Relaxed surfaces of Ni5Fe4 (I4/mmm)

Miller indices refer to the conventional cell with roughly a = 2.5 Å, c = 32.0 Å. A slab's termination, or an adsorbate's site, needn't be the most stable one. Unless it was free, the lattice is the bulk crystal's, which may come from another functional.

A (110) slab (24 Fe and 30 Ni atoms, net moment 92 μB), relaxed in r2SCAN:
54
Lattice="3.5465 0 0 -1.7732 15.8622 0 0 0 23.0062" pbc="T T F"
Fe 1.773 1.73 6.999
Fe 1.773 5.317 7.043
Fe 0 10.546 7.043
Fe 0 14.133 6.999
Ni 0 0 7.137
Ni 0 3.522 7.132
Ni 1.773 12.34 7.132
Ni 0 7.072 7.179
Ni 1.773 8.791 7.179
Ni 1.773 0 8.837
Fe 0 1.767 8.841
Ni 1.773 3.527 8.822
Ni 0 12.336 8.822
Fe 1.773 14.095 8.841
Fe 0 5.287 8.851
Ni 1.773 7.054 8.851
Ni 0 8.808 8.851
Fe 1.773 10.575 8.851
Ni 0 0 10.616
Fe 1.773 1.768 10.616
Ni 0 3.531 10.615
Fe 1.773 5.292 10.621
Ni 0 7.067 10.625
Ni 1.773 8.795 10.625
Fe 0 10.57 10.621
Ni 1.773 12.332 10.615
Fe 0 14.094 10.616
Ni 1.773 0 12.39
Fe 0 1.768 12.39
Ni 1.773 3.531 12.391
Fe 0 5.292 12.385
Ni 1.773 7.067 12.381
Ni 0 8.795 12.381
Fe 1.773 10.57 12.385
Ni 0 12.332 12.391
Fe 1.773 14.094 12.39
Ni 0 0 14.17
Fe 1.773 1.767 14.165
Ni 0 3.527 14.184
Fe 1.773 5.287 14.156
Ni 0 7.054 14.155
Ni 1.773 8.808 14.155
Fe 0 10.575 14.156
Ni 1.773 12.336 14.184
Fe 0 14.095 14.165
Ni 1.773 7.072 15.827
Ni 0 8.791 15.827
Ni 1.773 0 15.87
Ni 1.773 3.522 15.874
Ni 0 12.34 15.874
Fe 0 1.73 16.007
Fe 0 5.317 15.964
Fe 1.773 10.546 15.964
Fe 1.773 14.133 16.007

A (1 0 11) slab (24 Fe and 30 Ni atoms, net moment 91.4 μB), relaxed in r2SCAN:
54
Lattice="2.5077 0 0 -1.2539 21.0201 0 0 0 25.3161" pbc="T T F"
Ni 0 18.875 7.183
Fe 1.254 20.976 7.31
Ni 1.254 2.072 7.58
Fe 0 4.238 7.666
Ni 1.254 6.343 7.987
Fe 0 8.502 8.118
Ni 1.254 10.607 8.409
Fe 0 12.752 8.567
Ni 1.254 14.841 8.829
Ni 0 16.956 8.936
Fe 1.254 19.104 9.199
Ni 1.254 0.255 9.399
Fe 0 2.402 9.628
Ni 1.254 4.542 9.765
Fe 0 6.703 10.055
Ni 1.254 8.855 10.212
Fe 0 11.015 10.478
Ni 1.254 13.17 10.658
Ni 0 15.299 10.854
Fe 1.254 17.429 11.069
Ni 0 19.601 11.287
Fe 0 0.728 11.529
Ni 1.254 2.9 11.702
Fe 0 5.057 11.915
Ni 1.254 7.229 12.139
Fe 0 9.378 12.349
Ni 1.254 11.551 12.571
Ni 0 13.663 12.745
Fe 1.254 15.836 12.967
Ni 0 17.985 13.177
Fe 1.254 20.157 13.401
Ni 1.254 1.294 13.614
Fe 0 3.466 13.787
Ni 1.254 5.613 14.029
Fe 0 7.785 14.247
Ni 1.254 9.915 14.462
Ni 0 12.044 14.658
Fe 1.254 14.199 14.838
Ni 0 16.359 15.104
Fe 1.254 18.511 15.261
Ni 0 20.672 15.551
Fe 0 1.792 15.688
Ni 1.254 3.938 15.917
Fe 0 6.11 16.117
Ni 1.254 8.258 16.381
Ni 0 10.373 16.487
Fe 1.254 12.462 16.749
Ni 0 14.607 16.907
Fe 1.254 16.713 17.198
Ni 0 18.871 17.329
Ni 1.254 2.122 17.736
Fe 1.254 20.976 17.65
Fe 0 4.238 18.006
Ni 1.254 6.339 18.133

A (1 0 13) slab (24 Fe and 30 Ni atoms, net moment 91.5 μB), relaxed in r2SCAN:
54
Lattice="2.5077 0 0 -1.2539 22.7445 0 0 0 26.0287" pbc="T T F"
Ni 0 17.51 7.193
Fe 1.254 19.583 7.508
Ni 0 21.66 7.96
Fe 0 1.06 8.222
Ni 1.254 3.121 8.731
Ni 0 15.479 8.858
Fe 0 5.254 9.058
Fe 1.254 17.542 9.23
Ni 1.254 7.322 9.517
Ni 0 19.681 9.613
Fe 0 9.44 9.825
Fe 1.254 21.8 10.028
Ni 1.254 11.492 10.246
Ni 1.254 1.174 10.341
Ni 0 13.584 10.481
Fe 0 3.3 10.823
Fe 1.254 15.69 10.949
Ni 1.254 5.428 11.176
Ni 0 17.848 11.356
Fe 0 7.549 11.608
Fe 1.254 19.962 11.773
Ni 1.254 9.689 11.945
Ni 0 22.113 12.134
Ni 0 11.794 12.302
Fe 0 1.5 12.524
Fe 1.254 13.925 12.657
Ni 1.254 3.65 12.944
Ni 0 16.058 13.084
Fe 0 5.783 13.372
Fe 1.254 18.208 13.504
Ni 1.254 7.914 13.727
Ni 0 20.34 13.895
Ni 0 10.019 14.083
Fe 1.254 22.49 14.255
Fe 1.254 12.159 14.421
Ni 1.254 1.86 14.672
Ni 0 14.28 14.853
Fe 0 4.018 15.08
Fe 1.254 16.408 15.206
Ni 1.254 6.124 15.548
Ni 0 18.534 15.687
Ni 0 8.216 15.783
Fe 1.254 20.653 16.001
Fe 1.254 10.268 16.204
Ni 1.254 0.027 16.415
Ni 0 12.387 16.511
Fe 0 2.166 16.798
Fe 1.254 14.454 16.971
Ni 1.254 4.229 17.171
Ni 0 16.587 17.298
Fe 1.254 18.648 17.807
Ni 0 20.792 18.069
Fe 0 0.125 18.521
Ni 1.254 2.199 18.835

A (105) slab (20 Fe and 25 Ni atoms, net moment 76.6 μB), relaxed in r2SCAN:
45
Lattice="2.5077 0 0 -1.2539 17.0562 0 0 0 25.5295" pbc="T T F"
Ni 0 3.27 7.141
Fe 0 10.701 7.452
Fe 1.254 1.217 7.623
Ni 1.254 8.615 7.887
Ni 1.254 16.175 8.138
Ni 0 6.574 8.408
Fe 0 14.074 8.553
Fe 1.254 4.497 8.831
Ni 1.254 12.002 9.086
Ni 0 2.383 9.413
Fe 0 9.837 9.657
Fe 1.254 0.25 9.945
Ni 1.254 7.708 10.172
Ni 1.254 15.173 10.408
Ni 0 5.632 10.69
Fe 0 13.095 10.963
Fe 1.254 3.556 11.236
Ni 1.254 11.01 11.464
Ni 0 1.453 11.74
Fe 0 8.899 11.976
Fe 0 16.391 12.23
Ni 1.254 6.784 12.489
Ni 1.254 14.291 12.765
Ni 0 4.741 13.04
Fe 0 12.19 13.299
Fe 1.254 2.626 13.554
Ni 1.254 10.073 13.79
Ni 0 0.515 14.065
Fe 0 7.969 14.293
Fe 0 15.487 14.567
Ni 1.254 5.893 14.839
Ni 1.254 13.409 15.121
Ni 0 3.818 15.358
Fe 0 11.275 15.585
Fe 1.254 1.688 15.872
Ni 1.254 9.142 16.117
Ni 1.254 16.58 16.444
Fe 0 7.029 16.699
Fe 0 14.508 16.976
Ni 1.254 4.951 17.121
Ni 1.254 12.407 17.391
Ni 0 2.911 17.643
Fe 0 10.309 17.907
Fe 1.254 0.824 18.077
Ni 1.254 8.256 18.389

A (1 0 15) slab (28 Fe and 35 Ni atoms, net moment 106.1 μB), relaxed in r2SCAN:
63
Lattice="2.5077 0 0 -1.2539 24.6039 0 0 0 28.189" pbc="T T F"
Ni 0 16.199 7.206
Fe 1.254 18.241 7.673
Ni 0 20.274 8.283
Ni 0 14.076 8.718
Fe 1.254 22.379 8.735
Fe 1.254 16.103 9.244
Ni 0 24.402 9.37
Ni 0 18.206 9.781
Fe 0 1.893 9.872
Ni 0 12.11 10.292
Ni 1.254 3.933 10.442
Fe 1.254 20.285 10.37
Fe 1.254 14.147 10.823
Fe 0 6.027 10.886
Ni 0 22.377 10.856
Ni 1.254 8.052 11.439
Ni 0 16.265 11.385
Fe 1.254 24.462 11.479
Ni 0 10.126 11.797
Fe 1.254 18.36 11.95
Ni 1.254 1.952 11.996
Fe 1.254 12.217 12.392
Fe 0 4.034 12.543
Ni 0 20.468 12.505
Ni 1.254 6.142 13.016
Ni 0 14.333 12.981
Fe 1.254 22.564 13.046
Ni 0 8.209 13.51
Fe 1.254 16.433 13.534
Ni 1.254 0.062 13.633
Fe 1.254 10.311 13.981
Ni 0 18.536 14.095
Fe 0 2.156 14.208
Ni 0 12.405 14.556
Ni 1.254 4.258 14.679
Fe 1.254 20.638 14.655
Fe 1.254 14.508 15.143
Ni 0 6.326 15.173
Ni 0 22.739 15.208
Fe 1.254 8.434 15.646
Ni 0 16.604 15.684
Fe 0 0.251 15.797
Ni 0 10.516 16.193
Fe 1.254 18.712 16.239
Ni 1.254 2.342 16.392
Fe 1.254 12.609 16.71
Ni 0 4.416 16.75
Ni 0 20.807 16.804
Fe 1.254 6.44 17.303
Ni 0 14.694 17.333
Fe 1.254 22.924 17.366
Ni 0 8.534 17.747
Fe 1.254 16.786 17.819
Ni 1.254 0.357 17.897
Fe 1.254 10.574 18.317
Ni 0 18.866 18.409
Ni 0 12.67 18.819
Fe 1.254 20.968 18.945
Fe 1.254 14.692 19.454
Ni 0 22.996 19.471
Ni 0 16.798 19.906
Fe 1.254 18.83 20.516
Ni 0 20.872 20.983

A (103) slab (20 Fe and 25 Ni atoms, net moment 76.5 μB), relaxed in r2SCAN:
45
Lattice="2.5077 0 0 -1.2539 16.3021 0 0 0 25.5347" pbc="T T F"
Ni 1.254 11.075 7.146
Fe 1.254 0.276 7.178
Ni 0 5.712 7.22
Fe 1.254 3.741 7.885
Fe 0 9.114 7.928
Ni 1.254 14.553 7.873
Ni 0 1.759 8.643
Fe 0 12.566 8.598
Ni 1.254 7.148 8.698
Ni 0 5.156 9.536
Ni 1.254 10.574 9.527
Fe 0 15.991 9.471
Fe 1.254 3.134 10.339
Ni 1.254 13.935 10.284
Fe 0 8.555 10.376
Ni 0 1.115 11.107
Ni 1.254 6.533 11.157
Fe 0 11.975 11.162
Fe 0 15.399 11.898
Ni 0 4.567 11.962
Ni 1.254 9.992 11.987
Fe 1.254 2.541 12.753
Fe 0 7.975 12.782
Ni 1.254 13.409 12.767
Ni 0 0.524 13.548
Ni 1.254 5.949 13.572
Fe 0 11.419 13.636
Ni 0 3.983 14.378
Ni 1.254 9.4 14.428
Fe 0 14.842 14.373
Fe 1.254 1.96 15.159
Fe 0 7.382 15.195
Ni 1.254 12.883 15.251
Ni 1.254 5.36 15.999
Ni 1.254 16.243 16.008
Fe 0 10.827 16.064
Ni 0 3.368 16.837
Ni 1.254 8.756 16.891
Fe 0 14.252 16.937
Fe 1.254 1.401 17.607
Fe 0 6.775 17.65
Ni 1.254 12.265 17.662
Ni 1.254 4.804 18.315
Fe 0 10.239 18.357
Ni 1.254 15.743 18.388

A (101) slab (20 Fe and 25 Ni atoms, net moment 76.7 μB), relaxed in r2SCAN with the first 17 atoms held:
45
Lattice="2.5077 0 0 -1.2539 15.9117 0 0 0 26.3614" pbc="T T F"
Fe 0 13.652 10.959
Fe 1.254 1.272 11.239
Fe 1.254 4.798 11.517
Ni 1.254 8.267 11.792
Ni 1.254 11.788 12.07
Ni 1.254 15.319 12.349
Ni 0 2.938 12.628
Ni 0 6.459 12.906
Fe 0 9.928 13.181
Fe 0 13.454 13.459
Fe 1.254 1.074 13.739
Fe 1.254 4.6 14.017
Ni 1.254 8.069 14.291
Ni 1.254 11.591 14.57
Ni 1.254 15.121 14.849
Ni 0 2.74 15.128
Ni 0 6.262 15.406
Ni 1.254 12.174 7.159
Ni 1.254 15.7 7.42
Ni 0 3.317 7.691
Ni 0 6.836 8.014
Fe 0 10.327 8.194
Fe 0 13.854 8.41
Fe 1.254 1.471 8.662
Fe 1.254 4.991 8.947
Ni 1.254 8.486 9.245
Ni 1.254 11.991 9.574
Ni 1.254 15.523 9.842
Ni 0 3.132 10.116
Ni 0 6.645 10.399
Fe 0 10.126 10.706
Fe 0 9.74 15.654
Fe 0 13.246 15.964
Fe 1.254 0.876 16.242
Fe 1.254 4.401 16.509
Ni 1.254 7.897 16.782
Ni 1.254 11.351 17.113
Ni 1.254 14.91 17.397
Ni 0 2.55 17.676
Ni 0 6.085 17.92
Fe 0 9.543 18.199
Fe 0 13.04 18.335
Fe 1.254 0.688 18.618
Fe 1.254 4.249 18.887
Ni 1.254 7.717 19.169

A (1 0 17) slab (28 Fe and 35 Ni atoms, net moment 106.3 μB), relaxed in r2SCAN:
63
Lattice="2.5077 0 0 -1.2539 26.5702 0 0 0 28.4847" pbc="T T F"
Ni 0 15.077 7.213
Fe 1.254 17.084 7.814
Ni 0 12.857 8.579
Ni 0 19.069 8.563
Fe 1.254 21.14 9.142
Fe 1.254 14.844 9.239
Ni 0 16.901 9.917
Ni 0 23.11 9.92
Ni 0 10.792 10.02
Fe 1.254 18.934 10.644
Fe 1.254 25.161 10.588
Fe 1.254 12.783 10.683
Ni 1.254 0.583 11.319
Ni 0 20.986 11.26
Ni 0 14.851 11.385
Ni 0 8.743 11.472
Fe 0 2.642 11.798
Fe 1.254 23.027 12.028
Fe 1.254 10.752 12.127
Fe 1.254 16.897 12.092
Ni 1.254 4.62 12.472
Ni 0 25.078 12.718
Ni 0 18.962 12.782
Ni 0 6.669 12.879
Ni 0 12.816 12.851
Fe 0 0.547 13.444
Fe 1.254 14.87 13.544
Fe 1.254 21.012 13.46
Fe 1.254 8.739 13.57
Ni 1.254 2.619 13.916
Ni 0 16.927 14.242
Ni 0 23.061 14.185
Ni 0 10.794 14.3
Ni 0 4.666 14.569
Fe 1.254 18.985 14.941
Fe 1.254 25.116 14.915
Fe 1.254 6.738 15.04
Fe 1.254 12.843 15.025
Ni 1.254 0.616 15.605
Ni 0 21.038 15.634
Ni 0 14.893 15.702
Ni 0 8.776 15.767
Ni 0 2.665 16.013
Fe 1.254 16.957 16.393
Fe 1.254 23.103 16.358
Fe 1.254 10.828 16.457
Fe 1.254 4.642 16.687
Ni 0 25.111 17.013
Ni 0 19.003 17.099
Ni 0 6.702 17.166
Ni 0 12.869 17.225
Fe 1.254 14.921 17.841
Fe 1.254 21.072 17.801
Fe 1.254 8.693 17.897
Ni 0 23.063 18.465
Ni 0 10.745 18.565
Ni 0 16.953 18.568
Fe 1.254 19.011 19.246
Fe 1.254 12.715 19.342
Ni 0 14.785 19.922
Ni 0 20.998 19.906
Fe 1.254 16.771 20.671
Ni 0 18.778 21.271

A (1 1 16) slab (32 Fe and 40 Ni atoms, net moment 123.7 μB), relaxed in r2SCAN with the first 28 atoms held:
72
Lattice="3.5465 0 0 1.7732 21.2803 0 0 0 24.57" pbc="T T F"
Ni 1.773 11.548 10.279
Fe 1.773 9.049 10.423
Ni 1.773 6.551 10.567
Ni 1.773 4.091 10.747
Fe 1.773 1.593 10.891
Ni 3.546 20.374 11.035
Fe 3.546 17.872 11.177
Ni 3.546 15.37 11.318
Fe 3.546 12.867 11.459
Ni 3.546 10.366 11.6
Fe 3.546 7.867 11.745
Ni 3.546 5.368 11.889
Ni 3.546 2.909 12.068
Fe 3.546 0.411 12.213
Ni 1.773 19.192 12.357
Fe 1.773 16.69 12.499
Ni 1.773 14.188 12.64
Fe 1.773 11.685 12.781
Ni 1.773 9.184 12.922
Fe 1.773 6.685 13.066
Ni 1.773 4.186 13.211
Ni 1.773 1.727 13.39
Fe 3.546 20.509 13.535
Ni 3.546 18.01 13.679
Fe 3.546 15.508 13.82
Ni 3.546 13.006 13.961
Fe 3.546 10.503 14.102
Ni 3.546 8.002 14.244
Ni 3.546 2.692 7.231
Fe 3.546 0.229 7.291
Ni 1.773 18.981 7.48
Fe 1.773 16.493 7.554
Ni 1.773 13.962 7.768
Fe 1.773 11.441 7.873
Ni 1.773 8.899 8.034
Ni 1.773 6.427 8.187
Ni 1.773 1.469 8.349
Fe 1.773 3.998 8.273
Fe 3.546 20.229 8.526
Ni 3.546 17.702 8.607
Fe 3.546 15.208 8.809
Ni 3.546 12.692 8.901
Fe 3.546 10.193 9.094
Ni 3.546 7.704 9.182
Ni 3.546 5.248 9.356
Fe 3.546 2.758 9.619
Ni 3.546 0.266 9.696
Fe 1.773 19.039 9.877
Ni 1.773 16.537 9.973
Fe 1.773 14.039 10.161
Fe 3.546 5.517 14.363
Ni 3.546 3.013 14.55
Ni 3.546 0.548 14.69
Fe 1.773 19.332 14.833
Ni 1.773 16.839 14.994
Fe 1.773 14.357 15.166
Fe 1.773 9.342 15.428
Ni 1.773 11.871 15.351
Ni 1.773 6.848 15.622
Fe 1.773 4.336 15.709
Ni 1.773 1.837 15.922
Ni 3.546 20.656 16.089
Fe 3.546 18.156 16.197
Ni 3.546 15.636 16.301
Fe 3.546 13.137 16.386
Ni 3.546 10.602 16.48
Fe 3.546 8.075 16.664
Ni 3.546 5.571 16.76
Fe 3.546 3.071 16.963
Ni 3.546 0.63 17.071
Ni 1.773 19.455 17.229
Fe 1.773 16.849 17.358

A (1 1 16) slab (32 Fe and 40 Ni atoms, net moment 123.7 μB), relaxed in r2SCAN with the first 28 atoms held:
72
Lattice="3.5465 0 0 1.7732 21.2803 0 0 0 24.5731" pbc="T T F"
Ni 1.773 8.915 10.285
Ni 1.773 6.455 10.464
Fe 1.773 3.957 10.609
Ni 1.773 1.458 10.753
Fe 3.546 20.236 10.894
Ni 3.546 17.734 11.035
Fe 3.546 15.232 11.176
Ni 3.546 12.73 11.318
Fe 3.546 10.231 11.462
Ni 3.546 7.733 11.607
Ni 3.546 5.273 11.786
Fe 3.546 2.775 11.93
Ni 3.546 0.276 12.075
Fe 1.773 19.054 12.216
Ni 1.773 16.552 12.357
Fe 1.773 14.05 12.498
Ni 1.773 11.548 12.64
Fe 1.773 9.049 12.784
Ni 1.773 6.551 12.928
Ni 1.773 4.091 13.108
Fe 1.773 1.593 13.252
Ni 3.546 20.374 13.396
Fe 3.546 17.872 13.538
Ni 3.546 15.37 13.679
Fe 3.546 12.867 13.82
Ni 3.546 10.366 13.961
Fe 3.546 7.867 14.105
Ni 3.546 5.368 14.25
Ni 3.546 0.047 7.251
Fe 1.773 18.868 7.286
Ni 1.773 16.333 7.478
Fe 1.773 13.816 7.58
Ni 1.773 11.269 7.76
Ni 1.773 8.815 7.915
Fe 1.773 6.37 8.051
Ni 1.773 3.856 8.208
Fe 1.773 1.375 8.284
Ni 3.546 20.099 8.348
Fe 3.546 17.583 8.524
Ni 3.546 15.062 8.613
Fe 3.546 12.564 8.809
Ni 3.546 10.077 8.903
Ni 3.546 7.62 9.078
Fe 3.546 5.121 9.278
Ni 3.546 2.615 9.362
Fe 3.546 0.118 9.622
Ni 1.773 18.899 9.694
Fe 1.773 16.4 9.875
Ni 1.773 13.906 9.985
Fe 1.773 11.413 10.158
Ni 3.546 2.908 14.405
Fe 3.546 0.409 14.557
Ni 1.773 19.198 14.731
Fe 1.773 16.706 14.832
Ni 1.773 14.208 15.003
Fe 1.773 11.715 15.162
Ni 1.773 9.224 15.35
Fe 1.773 6.706 15.43
Ni 1.773 4.204 15.631
Ni 1.773 1.745 15.808
Fe 3.546 20.535 15.909
Ni 3.546 18.033 16.102
Fe 3.546 15.501 16.205
Ni 3.546 12.991 16.295
Fe 3.546 10.501 16.384
Ni 3.546 7.954 16.491
Fe 3.546 5.449 16.664
Ni 3.546 3.008 16.785
Ni 3.546 0.552 16.955
Fe 1.773 19.276 17.133
Ni 1.773 16.744 17.22
Fe 1.773 14.135 17.375

A (1 1 16) slab (32 Fe and 40 Ni atoms, net moment 123.7 μB), relaxed in r2SCAN:
72
Lattice="3.5465 0 0 1.7732 21.2803 0 0 0 24.5348" pbc="T T F"
Ni 3.546 5.317 7.242
Fe 3.546 2.919 7.291
Ni 3.546 0.391 7.459
Fe 1.773 19.149 7.528
Ni 1.773 16.608 7.74
Fe 1.773 14.106 7.835
Ni 1.773 11.574 8.049
Fe 1.773 9.033 8.156
Ni 1.773 6.536 8.324
Ni 1.773 4.087 8.379
Fe 1.773 1.584 8.531
Ni 3.546 20.357 8.578
Fe 3.546 17.853 8.775
Ni 3.546 15.323 8.872
Fe 3.546 12.823 9.093
Ni 3.546 10.304 9.18
Fe 3.546 7.824 9.398
Ni 3.546 5.363 9.61
Ni 3.546 2.894 9.705
Fe 3.546 0.394 9.866
Ni 1.773 19.179 9.938
Fe 1.773 16.672 10.132
Ni 1.773 14.162 10.247
Fe 1.773 11.664 10.443
Ni 1.773 9.169 10.572
Fe 1.773 6.687 10.776
Ni 1.773 4.18 10.884
Ni 1.773 1.728 11.038
Fe 3.546 20.507 11.135
Ni 3.546 18.01 11.281
Fe 3.546 15.499 11.433
Ni 3.546 13.008 11.605
Fe 3.546 10.498 11.749
Ni 3.546 8.006 11.92
Fe 3.546 5.494 12.087
Ni 3.546 3 12.186
Ni 3.546 0.549 12.349
Fe 1.773 19.335 12.447
Ni 1.773 16.823 12.615
Fe 1.773 14.331 12.786
Ni 1.773 11.821 12.93
Fe 1.773 9.331 13.102
Ni 1.773 6.82 13.254
Fe 1.773 4.322 13.4
Ni 1.773 1.821 13.497
Ni 3.546 20.649 13.651
Fe 3.546 18.142 13.759
Ni 3.546 15.661 13.963
Fe 3.546 13.166 14.092
Ni 3.546 10.667 14.288
Fe 3.546 8.157 14.403
Ni 3.546 5.65 14.597
Fe 3.546 3.155 14.669
Ni 3.546 0.655 14.83
Ni 1.773 19.466 14.925
Fe 1.773 17.005 15.137
Fe 1.773 12.007 15.442
Ni 1.773 14.526 15.355
Ni 1.773 9.507 15.662
Fe 1.773 6.976 15.76
Fe 1.773 1.965 16.004
Ni 1.773 4.472 15.957
Ni 3.546 18.293 16.211
Ni 3.546 20.742 16.156
Fe 3.546 15.796 16.379
Ni 3.546 13.255 16.486
Fe 3.546 10.723 16.7
Ni 3.546 8.221 16.795
Fe 3.546 5.68 17.007
Ni 3.546 3.158 17.076
Fe 3.546 0.63 17.244
Ni 1.773 19.513 17.292
